Relaxed point defects in Cd2ZnSe3 (Cc)

Each is one defect in a periodic cell, named by the atoms that it adds and removes. Nearby atoms may have rearranged, and its site needn't be the most stable one. Unless it was free, the lattice is the bulk crystal's, which may come from another functional.

Zn in place of one Se atom (Cd16Se23Zn9, charge -1, atomic moments summing to 0.5 μB), relaxed in r2SCAN:
48
Lattice="-6.0566 -6.3548 6.8618 -6.0566 6.3548 6.8618 -8.552 -6.3548 -6.9079" pbc="T T T"
Cd -9.766 -7.384 -3.348
Cd -9.713 -3.266 -3.313
Se -7.084 -3.05 -2.876
Se -11.081 -5.347 -2.292
Cd -7.219 -3.173 -0.224
Cd -14.573 -11.621 0.016
Cd -14.601 -3.254 0.023
Zn -10.922 -1.055 -0.048
Zn -3.578 -0.989 0.054
Zn -12.451 -7.696 0.511
Cd -11.039 -5.442 0.667
Se -8.589 -1.093 0.707
Se -12.096 -3.003 0.824
Se -4.76 -3.017 0.769
Se -8.338 -5.306 0.942
Se -1.277 -1.066 0.892
Se -12.108 0.811 0.965
Se -4.787 0.916 1.042
Cd -11.759 -6.997 2.997
Cd -8.566 -1.091 3.343
Zn -15.727 -5.4 3.373
Zn -8.364 -5.305 3.424
Cd -4.771 -3.104 3.429
Zn -12.155 1.128 3.427
Cd -12.22 -3.043 3.466
Zn -4.749 1.004 3.547
Se -13.428 -5.278 4.237
Se -16.868 -3.383 4.159
Se -9.654 -3.338 4.218
Se -9.81 1.088 4.201
Se -16.922 -7.338 4.346
Se -6.07 -5.257 4.268
Se -6.085 -0.956 4.273
Se -5.96 3.027 4.27
Se -9.517 -7.246 4.439
Se -13.311 -0.827 4.422
Zn -6.176 -1.121 6.733
Cd -17.07 -3.342 6.847
Cd -13.318 -5.264 6.891
Cd -9.74 -3.269 6.867
Zn -13.343 -0.968 6.896
Cd -9.687 1.079 6.859
Se -14.486 -3.015 7.635
Se -11.003 -1.075 7.664
Se -7.276 -3.096 7.761
Se -7.214 0.872 7.798
Cd -14.528 -3.109 10.276
Cd -10.858 -1.089 10.318

Zn in place of one Se atom (Cd16Se23Zn9, charge -3, atomic moments summing to 0.5 μB), relaxed in r2SCAN:
48
Lattice="-6.0566 -6.3548 6.8618 -6.0566 6.3548 6.8618 -8.552 -6.3548 -6.9079" pbc="T T T"
Cd -9.731 -7.38 -3.504
Se -11.057 -5.265 -2.566
Se -7.209 -3.333 -2.608
Zn -10.528 -0.39 -0.297
Zn -14.432 -7.361 -0.024
Cd -7.233 -3.354 0.026
Cd -14.477 -3.048 0.01
Zn -3.581 -0.998 0.007
Cd -14.212 -11.33 0.106
Cd -11.284 -5.188 0.233
Se -12.122 -7.726 0.624
Se -1.263 -0.888 0.743
Se -4.7 -3.06 0.787
Se -11.982 -2.592 0.756
Se -8.372 -1.105 0.762
Se -8.581 -5.42 0.982
Zn -12.222 0.179 1.268
Cd -12.123 -7.478 3.248
Zn -15.711 -5.277 3.285
Cd -15.756 -9.562 3.352
Zn -8.478 -5.336 3.437
Cd -4.789 -3.152 3.44
Cd -12.181 -3.035 3.359
Cd -8.479 -1.023 3.408
Zn -4.778 1.038 3.449
Zn -12.31 0.867 3.496
Cd -8.511 3.175 3.458
Se -16.871 -3.311 4.136
Se -16.839 -7.285 4.156
Se -13.385 -5.291 4.156
Se -9.646 -3.288 4.211
Se -5.955 3.066 4.239
Se -6.185 -5.242 4.266
Se -9.856 1.044 4.296
Se -9.672 -7.296 4.378
Se -5.968 -0.929 4.369
Se -13.429 -1.045 4.63
Cd -13.306 -5.191 6.847
Cd -17.413 -4.068 6.775
Cd -9.753 -3.153 6.859
Cd -9.57 1.029 6.91
Zn -13.519 -1.113 7.071
Se -7.259 -2.906 7.623
Se -14.707 -3.133 7.7
Se -11.085 -1.025 7.699
Se -7.034 1.01 7.738
Se -10.823 -5.387 7.82
Cd -10.863 -0.999 10.349

One interstitial Zn atom (Cd32Se48Zn17, charge +2), loosely relaxed in r2SCAN:
97
Lattice="-4.809 0 13.7466 14.6086 0 0.0461 7.3043 12.7096 0.0231" pbc="T T T"
Cd 3.666 3.106 0.045
Cd 7.33 1.082 0.066
Cd 14.653 1.116 0.094
Cd 10.963 3.11 0.07
Zn 7.337 5.33 0.072
Zn 14.62 5.348 0.095
Cd 10.983 7.407 0.075
Cd 18.261 7.419 0.11
Cd 14.608 9.474 0.081
Zn 10.985 11.716 0.093
Zn 18.26 11.718 0.116
Cd 7.301 9.492 0.215
Se 6.17 3.329 0.846
Se 9.837 9.675 0.838
Se 13.466 3.334 0.883
Se 9.648 5.272 0.853
Se 16.945 5.264 0.862
Se 17.128 9.685 0.865
Se 13.304 11.639 0.867
Se 20.598 11.675 0.866
Se 2.5 0.93 1.017
Se 6.14 7.273 0.999
Se 13.446 7.29 1.039
Se 9.794 0.94 1.053
Cd 2.469 5.242 3.449
Zn 2.469 1.004 3.488
Zn 9.759 1.03 3.517
Cd 6.104 3.247 3.482
Cd 13.398 3.228 3.518
Cd 9.781 5.279 3.493
Zn 13.402 7.34 3.499
Zn 6.141 7.359 3.476
Cd 9.778 9.592 3.489
Cd 17.055 9.61 3.499
Cd 6.161 11.659 3.465
Cd 13.413 11.659 3.502
Se 15.749 7.42 4.232
Se 4.976 9.397 4.201
Se 12.083 1.049 4.314
Se 4.786 1.091 4.279
Se 1.304 3.016 4.267
Se 8.611 3.044 4.298
Se 8.453 7.433 4.274
Se 12.295 9.386 4.303
Se 4.933 5.445 4.439
Se 12.244 5.413 4.488
Se 8.614 11.769 4.472
Se 15.891 11.782 4.473
Cd 15.768 7.268 6.818
Cd 5.101 9.459 6.79
Cd 4.925 1.118 6.912
Cd 12.303 1.153 6.925
Cd 1.254 3.073 6.897
Cd 8.523 3.139 6.927
Zn 4.943 5.294 6.872
Zn 12.204 5.3 6.946
Cd 8.606 7.398 6.911
Cd 12.067 9.44 6.911
Zn 8.608 11.697 6.938
Zn 15.817 11.778 6.899
Se 3.749 3.357 7.728
Se 7.218 5.307 7.737
Se 10.93 11.659 7.747
Se 11.034 3.3 7.756
Se 14.515 5.204 7.77
Se 14.773 9.649 7.789
Se 7.502 9.661 7.752
Se 18.191 11.55 7.787
Se 0.104 0.895 7.906
Se 7.385 0.948 7.919
Se 11.056 7.244 7.936
Se 3.685 7.365 7.897
Zn 2.486 9.484 8.626
Zn 0.085 1.025 10.379
Zn 7.367 1.027 10.39
Cd 3.722 3.232 10.37
Cd 11.017 3.273 10.399
Cd 0.083 5.25 10.364
Cd 7.382 5.269 10.384
Zn 11.006 7.358 10.411
Cd 7.38 9.582 10.39
Cd 10.996 11.649 10.395
Zn 3.771 7.285 10.457
Cd 14.486 9.601 10.528
Cd 3.807 11.781 10.472
Se 2.555 9.418 11.101
Se 2.394 1.091 11.162
Se 9.678 1.123 11.192
Se -1.091 3.021 11.151
Se 6.221 3.036 11.174
Se 6.065 7.428 11.172
Se 13.33 7.375 11.206
Se 9.886 9.387 11.186
Se 2.54 5.405 11.343
Se 9.836 5.431 11.366
Se 6.254 11.774 11.366
Se 13.463 11.832 11.386

One interstitial Cd atom (Cd33Se48Zn16, charge +2), relaxed in r2SCAN:
97
Lattice="-4.809 0 13.7466 14.6086 0 0.0461 7.3043 12.7096 0.0231" pbc="T T T"
Cd 3.672 3.119 0.043
Cd 7.359 1.105 0.077
Cd 14.652 1.072 0.081
Cd 10.978 3.104 0.068
Zn 7.33 5.348 0.069
Zn 14.651 5.325 0.099
Cd 10.976 7.417 0.075
Cd 18.298 7.407 0.098
Cd 7.322 9.469 0.054
Zn 10.973 11.71 0.093
Zn 18.301 11.716 0.118
Cd 14.618 9.489 0.311
Se 6.178 3.332 0.844
Se 9.656 5.268 0.832
Se 9.841 9.677 0.834
Se 13.488 3.317 0.855
Se 16.964 5.276 0.873
Se 17.162 9.673 0.869
Se 20.622 11.632 0.882
Se 13.301 11.674 0.864
Se 2.51 0.938 1.013
Se 9.816 0.929 1.043
Se 6.157 7.289 1.01
Se 13.452 7.261 1.034
Zn 2.479 1.024 3.472
Zn 9.788 1.003 3.513
Cd 6.121 3.245 3.473
Cd 13.434 3.214 3.484
Cd 9.791 5.24 3.46
Cd 2.489 5.275 3.464
Zn 6.119 7.343 3.466
Zn 13.457 7.343 3.506
Cd 9.768 9.608 3.461
Cd 17.083 9.594 3.519
Cd 6.131 11.646 3.47
Cd 13.464 11.66 3.51
Se 8.465 7.423 4.198
Se 12.289 9.382 4.222
Se 4.8 1.069 4.271
Se 12.11 1.073 4.293
Se 1.327 3.033 4.26
Se 8.626 3.019 4.283
Se 15.769 7.43 4.298
Se 5.002 9.382 4.261
Se 12.257 5.413 4.439
Se 8.611 11.781 4.436
Se 4.954 5.418 4.45
Se 15.922 11.77 4.494
Cd 8.465 7.276 6.784
Cd 12.415 9.443 6.809
Cd 12.245 1.078 6.918
Cd 5.057 1.235 6.866
Cd 1.255 3.119 6.884
Cd 8.587 3.093 6.907
Zn 12.31 5.204 6.853
Zn 4.91 5.325 6.907
Cd 15.897 7.398 6.932
Cd 4.706 9.437 6.854
Zn 8.545 11.801 6.86
Zn 15.904 11.708 6.957
Se 3.751 3.327 7.737
Se 11.081 3.322 7.746
Se 7.22 5.213 7.743
Se 7.365 9.681 7.7
Se 10.958 11.665 7.709
Se 14.552 5.282 7.757
Se 14.809 9.667 7.781
Se 18.221 11.651 7.773
Se 0.095 0.948 7.887
Se 7.432 0.919 7.922
Se 3.744 7.246 7.908
Se 11.057 7.249 7.894
Cd 9.818 9.473 8.631
Zn 0.073 1.021 10.361
Zn 7.407 1.022 10.396
Cd 11.038 3.227 10.391
Cd 3.726 3.262 10.384
Cd 7.393 5.244 10.385
Cd 0.091 5.261 10.36
Zn 3.711 7.354 10.382
Cd 14.7 9.582 10.422
Cd 3.716 11.64 10.375
Zn 11.088 7.274 10.486
Cd 7.203 9.597 10.488
Cd 11.125 11.779 10.493
Se -1.07 3.028 11.147
Se 2.381 1.112 11.17
Se 9.715 1.08 11.18
Se 6.227 3.014 11.171
Se 6.038 7.376 11.168
Se 13.382 7.424 11.192
Se 2.596 9.382 11.159
Se 2.546 5.426 11.342
Se 9.882 9.406 11.259
Se 9.851 5.398 11.367
Se 6.183 11.825 11.365
Se 13.572 11.775 11.389

Se in place of one Zn atom (Cd32Se49Zn15, charge +2), relaxed in r2SCAN:
96
Lattice="-4.809 0 13.7466 14.6086 0 0.0461 7.3043 12.7096 0.0231" pbc="T T T"
Cd 7.344 1.07 0.038
Zn 7.322 5.349 0.046
Cd 7.319 9.47 0.04
Zn 10.997 11.688 0.05
Se 14.631 5.328 0.093
Zn 18.296 11.711 0.077
Se 6.186 3.33 0.85
Se 13.458 3.255 0.926
Se 9.648 5.282 0.867
Se 17.045 5.264 0.901
Se 9.832 9.687 0.861
Se 17.143 9.697 0.901
Se 13.308 11.638 0.873
Se 20.609 11.633 0.896
Se 2.513 0.908 1.022
Se 9.814 0.927 1.034
Se 6.152 7.278 1.021
Se 13.402 7.377 1.109
Zn 2.503 0.978 3.503
Zn 9.783 1.004 3.513
Cd 6.125 3.223 3.497
Cd 9.765 5.278 3.52
Zn 6.133 7.366 3.501
Cd 9.769 9.59 3.507
Cd 6.164 11.618 3.498
Cd 13.467 11.644 3.521
Cd 2.493 5.274 3.618
Cd 17.099 9.616 3.552
Cd 13.432 3.236 3.679
Zn 13.452 7.361 3.662
Se 4.813 1.067 4.278
Se 12.111 1.054 4.283
Se 1.349 3.008 4.277
Se 8.637 3.02 4.282
Se 8.454 7.431 4.277
Se 15.78 7.439 4.323
Se 4.993 9.381 4.283
Se 12.291 9.393 4.293
Se 4.98 5.419 4.461
Se 12.241 5.428 4.501
Se 8.62 11.772 4.477
Se 15.923 11.784 4.502
Cd 4.938 1.071 6.925
Cd 12.251 1.051 6.939
Cd 1.275 3.105 6.945
Cd 8.562 3.095 6.921
Zn 4.924 5.349 6.943
Cd 8.584 7.445 6.922
Cd 4.92 9.467 6.926
Cd 12.23 9.489 6.947
Zn 12.24 5.348 6.981
Cd 15.9 7.432 6.994
Zn 8.587 11.705 6.951
Zn 15.89 11.702 6.975
Se 3.789 3.321 7.713
Se 11.084 3.314 7.696
Se 7.264 5.279 7.681
Se 14.563 5.277 7.738
Se 7.433 9.683 7.714
Se 14.737 9.678 7.744
Se 10.908 11.636 7.73
Se 18.212 11.632 7.75
Se 0.103 0.928 7.881
Se 7.406 0.926 7.9
Se 3.762 7.287 7.898
Se 11.059 7.292 7.9
Zn 0.092 0.991 10.348
Cd 11.075 3.128 10.306
Cd 3.698 3.234 10.344
Cd 0.11 5.282 10.328
Cd 7.293 5.27 10.302
Zn 11.09 7.452 10.343
Cd 7.364 9.614 10.339
Cd 3.749 11.609 10.336
Zn 7.373 0.984 10.357
Zn 3.723 7.361 10.365
Cd 14.691 9.612 10.378
Cd 11.049 11.65 10.361
Se 2.405 1.07 11.15
Se 9.698 1.057 11.15
Se -1.057 3.033 11.115
Se 6.233 3.016 11.143
Se 6.063 7.437 11.131
Se 9.878 5.404 11.168
Se 13.376 7.425 11.165
Se 2.581 9.381 11.155
Se 9.874 9.39 11.156
Se 2.563 5.42 11.33
Se 6.205 11.781 11.336
Se 13.507 11.771 11.361
Cd -1.074 2.987 13.727
Cd 6.043 3.116 13.747
Cd 6.067 7.435 13.749
Cd 9.905 0.961 13.754
Cd 13.539 7.534 13.778
Cd 9.864 9.56 13.767

One Zn vacancy (Cd32Se48Zn15, charge -2), relaxed in r2SCAN:
95
Lattice="-4.809 0 13.7466 14.6086 0 0.0461 7.3043 12.7096 0.0231" pbc="T T T"
Cd 7.346 1.067 0.056
Cd 14.57 1.176 0.135
Cd 11.1 3.098 0.116
Cd 3.627 3.232 0.096
Zn 7.357 5.347 0.077
Cd 18.241 7.305 0.134
Cd 11.106 7.429 0.123
Cd 14.569 9.349 0.134
Cd 7.321 9.466 0.052
Zn 10.976 11.721 0.09
Zn 18.28 11.677 0.113
Se 6.191 3.319 0.838
Se 13.561 3.457 0.808
Se 9.678 5.272 0.83
Se 16.801 5.273 0.821
Se 9.834 9.679 0.844
Se 13.316 11.625 0.844
Se 17.135 9.649 0.856
Se 20.619 11.634 0.876
Se 9.814 0.926 1.035
Se 2.499 0.952 0.999
Se 13.517 7.163 1.034
Se 6.157 7.284 1.02
Cd 2.501 5.281 3.338
Cd 13.409 3.228 3.373
Zn 13.407 7.392 3.418
Zn 2.462 1.036 3.465
Zn 9.786 1.003 3.508
Cd 6.119 3.248 3.476
Cd 9.821 5.28 3.466
Zn 6.135 7.356 3.495
Cd 9.771 9.604 3.482
Cd 17.053 9.561 3.491
Cd 6.128 11.633 3.47
Cd 13.435 11.639 3.485
Se 4.797 1.078 4.274
Se 12.109 1.07 4.302
Se 1.313 3.049 4.256
Se 8.634 3.035 4.29
Se 8.464 7.426 4.28
Se 15.745 7.41 4.3
Se 4.97 9.383 4.28
Se 12.274 9.407 4.312
Se 4.945 5.424 4.456
Se 12.277 5.42 4.461
Se 8.602 11.785 4.469
Se 15.91 11.767 4.489
Cd 4.934 1.08 6.921
Cd 12.241 1.078 6.944
Cd 1.257 3.125 6.882
Cd 8.581 3.128 6.936
Zn 4.933 5.348 6.931
Zn 12.233 5.344 6.919
Cd 8.592 7.42 6.929
Cd 15.889 7.422 6.928
Cd 4.917 9.469 6.924
Cd 12.223 9.478 6.944
Zn 8.576 11.701 6.948
Zn 15.885 11.706 6.97
Se 3.771 3.329 7.725
Se 11.093 3.323 7.743
Se 7.249 5.282 7.73
Se 7.431 9.674 7.742
Se 10.903 11.645 7.749
Se 14.553 5.282 7.758
Se 14.741 9.681 7.761
Se 18.212 11.635 7.769
Se 0.104 0.935 7.89
Se 7.406 0.938 7.906
Se 3.75 7.284 7.899
Se 11.066 7.291 7.893
Zn 0.069 1.027 10.377
Zn 7.393 1.03 10.4
Cd 3.748 3.244 10.382
Cd 10.979 3.344 10.415
Cd 0.058 5.277 10.371
Cd 7.519 5.291 10.395
Zn 10.986 7.276 10.388
Zn 3.756 7.357 10.387
Cd 7.377 9.566 10.408
Cd 14.659 9.569 10.416
Cd 11.032 11.609 10.415
Cd 3.724 11.663 10.388
Se 2.406 1.076 11.146
Se 2.582 9.385 11.148
Se 9.713 1.095 11.188
Se -1.089 3.025 11.165
Se 6.248 3.051 11.179
Se 6.061 7.405 11.188
Se 13.339 7.427 11.195
Se 9.889 9.366 11.198
Se 2.548 5.424 11.334
Se 6.211 11.774 11.347
Se 13.518 11.782 11.371
Se 9.878 5.444 11.455

One Cd vacancy (Cd31Se48Zn16, charge -2), relaxed in r2SCAN:
95
Lattice="-4.809 0 13.7466 14.6086 0 0.0461 7.3043 12.7096 0.0231" pbc="T T T"
Cd 7.366 1.085 0.058
Cd 3.586 2.991 0.079
Cd 11.141 3.11 0.092
Zn 7.34 5.348 0.066
Zn 14.565 5.25 0.118
Cd 10.98 7.438 0.074
Cd 18.301 7.406 0.094
Cd 14.641 9.465 0.08
Cd 7.243 9.608 0.086
Zn 18.421 11.698 0.128
Zn 10.946 11.791 0.128
Se 13.639 3.142 0.762
Se 6.153 3.328 0.814
Se 9.677 5.252 0.825
Se 16.955 5.269 0.848
Se 9.823 9.682 0.834
Se 13.318 11.638 0.848
Se 20.727 11.854 0.764
Se 17.162 9.68 0.862
Se 2.322 0.901 0.951
Se 9.837 0.937 1.01
Se 6.182 7.309 1.007
Se 13.465 7.282 1.043
Cd 13.432 3.24 3.336
Cd 6.145 11.66 3.299
Zn 2.495 0.997 3.351
Cd 2.476 5.251 3.438
Zn 9.811 1.012 3.479
Cd 6.122 3.233 3.453
Cd 9.808 5.281 3.467
Zn 6.135 7.37 3.479
Zn 13.435 7.357 3.519
Cd 9.757 9.625 3.467
Cd 17.098 9.591 3.5
Cd 13.452 11.645 3.489
Se 1.324 3.012 4.24
Se 4.806 1.075 4.263
Se 12.128 1.082 4.276
Se 8.635 3.034 4.279
Se 8.469 7.428 4.273
Se 15.772 7.426 4.3
Se 5.007 9.412 4.259
Se 12.281 9.391 4.294
Se 4.956 5.424 4.443
Se 8.593 11.794 4.443
Se 12.275 5.401 4.469
Se 15.925 11.778 4.479
Cd 4.951 1.076 6.905
Cd 12.239 1.076 6.912
Cd 1.263 3.107 6.866
Cd 8.59 3.113 6.926
Zn 4.934 5.348 6.926
Cd 8.589 7.429 6.921
Cd 15.895 7.429 6.948
Cd 4.918 9.498 6.902
Cd 12.227 9.476 6.939
Zn 8.58 11.707 6.904
Zn 12.232 5.333 6.95
Zn 15.902 11.707 6.962
Se 3.777 3.326 7.712
Se 7.259 5.28 7.724
Se 14.563 5.28 7.743
Se 7.438 9.68 7.725
Se 10.903 11.64 7.731
Se 11.091 3.32 7.766
Se 14.742 9.678 7.753
Se 18.216 11.645 7.784
Se 0.103 0.929 7.877
Se 7.417 0.934 7.895
Se 3.764 7.298 7.885
Se 11.064 7.288 7.908
Zn 0.06 1.008 10.368
Zn 7.511 1.011 10.398
Cd 10.937 3.103 10.438
Cd 3.74 3.237 10.37
Cd 0.072 5.255 10.358
Cd 7.406 5.261 10.392
Zn 11.03 7.343 10.4
Zn 3.73 7.389 10.379
Cd 7.358 9.622 10.383
Cd 14.698 9.611 10.418
Cd 11.069 11.639 10.39
Cd 3.657 11.766 10.422
Se 2.398 1.074 11.144
Se -1.097 3.026 11.148
Se 6.241 3.016 11.163
Se 6.063 7.424 11.154
Se 13.366 7.432 11.174
Se 2.601 9.406 11.161
Se 9.886 9.384 11.168
Se 2.557 5.43 11.324
Se 9.671 1.073 11.43
Se 9.874 5.409 11.355
Se 6.191 11.785 11.354
Se 13.527 11.793 11.36
